Relaxed crystal structures

SnBr2 (P63/m), relaxed in r2SCAN+rVV10:
{"group": "P6_3/m", "cell": {"a": 12.354, "c": 4.326}, "sites": [["Sn", "6h", 0.106, 0.4137, 0.25], ["Br", "6h", 0.2417, 0.2344, 0.25], ["Br", "6h", 0.5178, 0.1358, 0.25]]}

SnBr2 (P42/mnm), relaxed in r2SCAN+rVV10:
{"group": "P4_2/mnm", "cell": {"a": 7.011, "c": 4.368}, "sites": [["Sn", "2a", 0, 0, 0], ["Br", "4f", 0.2972, 0.2972, 0]]}

LiSnBr3 (R3c), relaxed in r2SCAN+rVV10:
{"group": "R3c", "cell": {"a": 7.265, "c": 18.861}, "sites": [["Li", "6a", 0, 0, 0.32], ["Sn", "6a", 0, 0, 0.0108], ["Br", "18b", 0.0094, 0.4082, 0.0811]]}

LiSnBr3 (R-3c), relaxed in r2SCAN+rVV10:
{"group": "R-3c", "cell": {"a": 7.32, "c": 20.215}, "sites": [["Li", "6a", 0, 0, 0.25], ["Sn", "6b", 0, 0, 0], ["Br", "18e", 0.3366, 0, 0.25]]}

SnBr2 (Fm-3m), relaxed in r2SCAN+rVV10:
{"group": "Fm-3m", "cell": {"a": 7.226}, "sites": [["Sn", "4a", 0, 0, 0], ["Br", "8c", 0.25, 0.25, 0.25]]}

SnBr2 (I41/amd), relaxed in r2SCAN+rVV10:
{"group": "I4_1/amd", "origin": 1, "cell": {"a": 5.89, "c": 11.983}, "sites": [["Sn", "4a", 0, 0, 0], ["Br", "8e", 0, 0, 0.2482]]}

Cs2Sn5Br12 (Cmmm), relaxed in r2SCAN+rVV10:
{"group": "Cmmm", "cell": {"a": 5.825, "b": 40.909, "c": 5.841}, "sites": [["Cs", "4j", 0, 0.4298, 0.5], ["Sn", "2a", 0, 0, 0], ["Sn", "4i", 0, 0.1397, 0], ["Sn", "4j", 0, 0.2134, 0.5], ["Br", "2b", 0.5, 0, 0], ["Br", "2d", 0, 0, 0.5], ["Br", "4i", 0, 0.0703, 0], ["Br", "4j", 0, 0.1369, 0.5], ["Br", "4i", 0, 0.366, 0], ["Br", "4i", 0, 0.2147, 0], ["Br", "4j", 0, 0.2842, 0.5]]}

Na2Sn3Br8 (C2/m), relaxed in r2SCAN+rVV10:
{"group": "C2/m", "cell": {"a": 14.181, "b": 8.429, "c": 8.392, "beta": 124.53}, "sites": [["Na", "4e", 0.25, 0.25, 0], ["Sn", "2a", 0, 0, 0], ["Sn", "2d", 0, 0.5, 0.5], ["Sn", "2c", 0, 0, 0.5], ["Br", "8j", -0.0056, 0.2553, 0.75], ["Br", "4i", 0.2499, 0, 0.249], ["Br", "4i", 0.2467, 0, 0.7643]]}

SnBr2 (Pnnm), relaxed in r2SCAN+rVV10:
{"group": "Pnnm", "cell": {"a": 7.075, "b": 6.763, "c": 4.325}, "sites": [["Sn", "2a", 0, 0, 0], ["Br", "4g", 0.3475, 0.2447, 0]]}

SnBr3 (R-3), relaxed in r2SCAN+rVV10:
{"group": "R-3", "cell": {"a": 6.788, "c": 18.963}, "sites": [["Sn", "3a", 0, 0, 0], ["Sn", "3b", 0, 0, 0.5], ["Br", "18f", -0.0292, 0.303, 0.0791]]}

SnBr2 (Pnnm), relaxed in r2SCAN:
{"group": "Pnnm", "cell": {"a": 7.139, "b": 6.823, "c": 4.388}, "sites": [["Sn", "2a", 0, 0, 0], ["Br", "4g", 0.3397, 0.2549, 0]]}

Na2Sn3Br8 (P-4m2), relaxed in r2SCAN+rVV10:
{"group": "P-4m2", "cell": {"a": 5.881, "c": 12.068}, "sites": [["Na", "1c", 0.5, 0.5, 0.5], ["Na", "1d", 0, 0, 0.5], ["Sn", "1a", 0, 0, 0], ["Sn", "2g", 0, 0.5, 0.2484], ["Br", "2g", 0, 0.5, -0.0014], ["Br", "2g", 0, 0.5, 0.4919], ["Br", "2e", 0, 0, 0.2499], ["Br", "2f", 0.5, 0.5, 0.2595]]}
